Relaxed structures: P6/mmm ScB2(10-11) on P3121 GeO2(10-11)

5 cells of ScB2(10-11) on 2 of GeO2(10-11), with [2-1-1-3] along [1-210]; the film is strained by +4.6% and −4.8% in the plane and +0.0% along its normal. The learned potential PET-MAD placed the film on the substrate, for up to three pairs of terminations. DFT then relaxed up to 6 Å on each side of the interface, with the rest of the substrate held and the rest of the film rigid, and the same atoms of each slab alone.

The interface (60 B, 36 Ge, 72 O and 30 Sc atoms), relaxed in r2SCAN+rVV10:
198
Lattice="4.9275 0 0 0 14.1621 0 0 0 46.08" pbc="T T F"
O 1.524 1.927 6.958
O 3.988 9.008 6.958
O 4.482 4.033 7.667
O 2.019 11.114 7.667
Ge 0.605 2.662 8.109
Ge 3.069 9.743 8.109
O 2.32 5.785 8.254
O 4.783 12.866 8.254
Ge 3.925 5.257 8.705
Ge 1.462 12.338 8.705
O 4.749 6.808 8.803
O 2.285 13.889 8.803
O 4.391 1.62 9.114
Ge 1.492 7.062 9.057
O 1.927 8.701 9.114
Ge 3.956 14.143 9.057
O 1.402 3.348 9.594
O 3.866 10.428 9.594
O 3.895 4.797 10.415
O 1.431 11.878 10.415
O 1.803 6.716 11.011
O 4.267 13.797 11.011
Ge 1.156 2.746 11.187
Ge 3.62 9.827 11.187
O 2.004 1.218 11.487
O 4.468 8.299 11.487
Ge 2.807 5.279 11.649
Ge 0.343 12.361 11.649
O 4.503 2.464 11.874
O 2.039 9.545 11.874
Ge 3.618 1 12.075
Ge 1.154 8.081 12.075
O 1.726 4.053 12.219
O 4.19 11.134 12.219
O 3.76 5.784 13.006
O 1.296 12.865 13.006
O 3.76 0.464 13.717
O 1.296 7.545 13.717
O 1.726 2.195 14.504
O 4.19 9.276 14.504
Ge 3.564 5.299 14.679
Ge 1.1 12.38 14.679
O 4.369 3.769 14.969
O 1.905 10.85 14.969
Ge 2.727 0.869 15.064
Ge 0.264 7.95 15.064
O 1.905 5.05 15.16
O 4.369 12.131 15.16
Ge 1.1 3.521 15.45
Ge 3.564 10.602 15.45
O 4.19 6.625 15.625
O 1.726 13.706 15.625
O 3.76 1.275 16.412
O 1.296 8.356 16.412
O 1.296 3.035 17.123
O 3.76 10.116 17.123
O 4.19 4.766 17.91
O 1.726 11.847 17.91
Ge 3.564 0.789 18.084
Ge 1.1 7.871 18.084
O 1.905 6.341 18.374
O 4.369 13.422 18.374
Ge 0.264 3.441 18.47
Ge 2.727 10.522 18.47
O 1.905 0.541 18.566
O 4.369 7.622 18.566
Ge 3.564 6.092 18.855
Ge 1.1 13.173 18.855
O 4.19 2.115 19.03
O 1.726 9.196 19.03
O 1.296 3.846 19.817
O 3.76 10.927 19.817
O 3.76 5.607 20.528
O 1.296 12.688 20.528
O 1.717 7.339 21.339
Ge 1.123 3.338 21.483
Ge 3.581 10.44 21.485
O 4.279 0.264 21.65
O 4.365 8.902 21.795
O 1.935 1.826 21.851
Ge 2.719 6.004 21.852
O 1.919 10.199 21.949
O 4.392 3.126 21.955
Ge 0.365 13.035 21.979
Ge 1.101 8.686 22.262
Ge 3.581 1.652 22.423
O 1.778 4.651 22.409
O 4.251 11.721 22.431
O 3.812 6.341 23.177
O 1.52 13.254 23.256
O 1.328 8.271 23.947
O 3.607 1.551 24.175
Ge 3.274 6.059 24.805
O 4.454 10.038 24.842
O 1.545 5.962 24.94
O 1.286 3.245 25.021
Ge 1.857 13.117 24.961
O 3.517 12.621 25.081
Ge 0.225 8.51 25.278
Ge 2.401 1.977 25.365
O 1.445 0.532 25.634
O 4.038 4.74 25.689
O 3.769 7.487 25.708
Ge 0.933 4.687 26.038
Ge 4.218 11.306 26.075
O 1.009 12.057 26.095
O 1.112 8.398 26.843
O 3.166 2.431 26.928
B 1.207 5.053 27.975
B 0.212 7.964 28.038
B 4.069 10.771 28.008
B 2.187 2.208 28.107
Sc 3.688 4.281 28.141
Sc 2.707 7.199 28.062
Sc 4.645 1.44 28.238
Sc 0.765 12.831 28.204
B 3.232 13.61 28.196
Sc 1.721 10.005 28.266
B 0.174 6.346 28.587
B 4.099 9.168 28.642
B 2.174 0.647 28.732
B 1.178 3.454 28.667
B 3.122 12.036 28.711
B 0.058 3.134 30.035
B 4.016 5.994 29.999
B 3.003 8.807 30.02
B 1.056 0.316 30.1
B 2.006 11.655 30.073
Sc 1.542 5.191 30.356
Sc 0.563 8.027 30.418
Sc 4.488 10.864 30.392
Sc 2.54 2.36 30.461
Sc 3.526 13.691 30.513
B 3.959 4.401 30.729
B 2.984 7.219 30.737
B 0.019 1.558 30.788
B 1.971 10.05 30.76
B 0.997 12.886 30.795
B 3.866 1.218 32.222
B 2.872 4.049 32.198
B 1.889 6.866 32.188
B 0.897 9.703 32.207
B 4.843 12.529 32.215
Sc 4.327 6.081 32.545
Sc 3.334 8.903 32.544
Sc 1.367 0.415 32.569
Sc 0.387 3.252 32.553
Sc 2.36 11.734 32.566
B 2.824 2.447 32.92
B 1.838 5.279 32.92
B 0.853 8.111 32.92
B 4.795 10.944 32.92
B 3.809 13.776 32.92
B 1.721 2.097 34.36
B 0.736 4.929 34.36
B 4.678 7.762 34.36
B 3.692 10.594 34.36
B 2.707 13.426 34.36
Sc 4.179 1.301 34.713
Sc 3.193 4.133 34.713
Sc 2.208 6.965 34.713
Sc 1.222 9.798 34.713
Sc 0.237 12.63 34.713
B 1.68 0.504 35.065
B 0.695 3.337 35.065
B 4.637 6.169 35.065
B 3.651 9.002 35.065
B 2.666 11.834 35.065
B 0.608 0.159 36.521
B 4.55 2.991 36.521
B 3.565 5.824 36.521
B 2.579 8.656 36.521
B 1.594 11.488 36.521
Sc 2.063 2.197 36.812
Sc 1.077 5.029 36.812
Sc 0.092 7.861 36.812
Sc 4.034 10.694 36.812
Sc 3.048 13.526 36.812
B 4.529 1.405 37.229
B 3.543 4.238 37.229
B 2.558 7.07 37.229
B 1.572 9.902 37.229
B 0.587 12.735 37.229
B 3.38 1.043 38.697
B 2.394 3.875 38.697
B 1.409 6.708 38.697
B 0.423 9.54 38.697
B 4.365 12.373 38.697
Sc 0.916 0.24 39.059
Sc 4.858 3.072 39.059
Sc 3.873 5.905 39.059
Sc 2.887 8.737 39.059
Sc 1.902 11.57 39.059
B 2.328 2.272 39.159
B 1.343 5.104 39.159
B 0.357 7.937 39.159
B 4.299 10.769 39.159
B 3.314 13.601 39.159

The strained slab of P6/mmm ScB2(10-11) alone (60 B and 30 Sc atoms), relaxed in r2SCAN+rVV10:
90
Lattice="4.9275 0 0 0 14.1621 0 0 0 25.6" pbc="T T F"
B 2.278 2.3 7.283
B 1.292 5.132 7.283
B 0.306 7.965 7.283
B 4.249 10.797 7.282
B 3.263 13.629 7.283
Sc 4.678 1.498 7.375
Sc 3.692 4.33 7.375
Sc 2.707 7.163 7.375
Sc 1.721 9.995 7.375
Sc 0.736 12.828 7.375
B 2.211 0.697 7.763
B 1.225 3.529 7.763
B 0.239 6.362 7.763
B 4.181 9.195 7.764
B 3.196 12.026 7.764
B 1.038 0.325 9.208
B 0.053 3.158 9.208
B 3.995 5.99 9.208
B 3.009 8.822 9.208
B 2.024 11.655 9.208
Sc 2.546 2.372 9.608
Sc 1.56 5.204 9.608
Sc 0.575 8.037 9.608
Sc 4.517 10.869 9.608
Sc 3.531 13.701 9.608
B 0.035 1.572 9.914
B 3.977 4.404 9.914
B 2.991 7.236 9.914
B 2.006 10.069 9.914
B 1.02 12.901 9.915
B 3.884 1.226 11.369
B 2.899 4.058 11.369
B 1.913 6.891 11.369
B 0.928 9.723 11.369
B 4.87 12.555 11.369
Sc 1.399 0.431 11.707
Sc 0.414 3.263 11.707
Sc 4.356 6.096 11.707
Sc 3.37 8.928 11.707
Sc 2.385 11.761 11.707
B 2.854 2.465 12.08
B 1.869 5.298 12.08
B 0.883 8.13 12.08
B 4.825 10.963 12.08
B 3.84 13.795 12.08
B 1.752 2.116 13.521
B 0.766 4.948 13.521
B 4.708 7.78 13.521
B 3.723 10.613 13.521
B 2.737 13.445 13.521
Sc 4.21 1.32 13.873
Sc 3.224 4.152 13.873
Sc 2.239 6.984 13.873
Sc 1.253 9.817 13.873
Sc 0.268 12.649 13.873
B 1.711 0.523 14.225
B 0.726 3.356 14.225
B 4.668 6.188 14.225
B 3.682 9.021 14.225
B 2.696 11.853 14.225
B 0.639 0.178 15.681
B 4.581 3.01 15.681
B 3.596 5.843 15.681
B 2.61 8.675 15.681
B 1.625 11.507 15.681
Sc 2.093 2.215 15.972
Sc 1.108 5.048 15.972
Sc 0.122 7.88 15.972
Sc 4.064 10.713 15.972
Sc 3.079 13.545 15.972
B 4.559 1.424 16.389
B 3.574 4.256 16.389
B 2.588 7.089 16.389
B 1.603 9.921 16.389
B 0.617 12.754 16.389
B 3.41 1.062 17.857
B 2.425 3.894 17.857
B 1.44 6.727 17.857
B 0.454 9.559 17.857
B 4.396 12.392 17.857
Sc 0.947 0.259 18.219
Sc 4.889 3.091 18.219
Sc 3.903 5.924 18.219
Sc 2.918 8.756 18.219
Sc 1.932 11.589 18.219
B 2.359 2.291 18.319
B 1.374 5.123 18.319
B 0.388 7.955 18.319
B 4.33 10.788 18.319
B 3.345 13.62 18.319
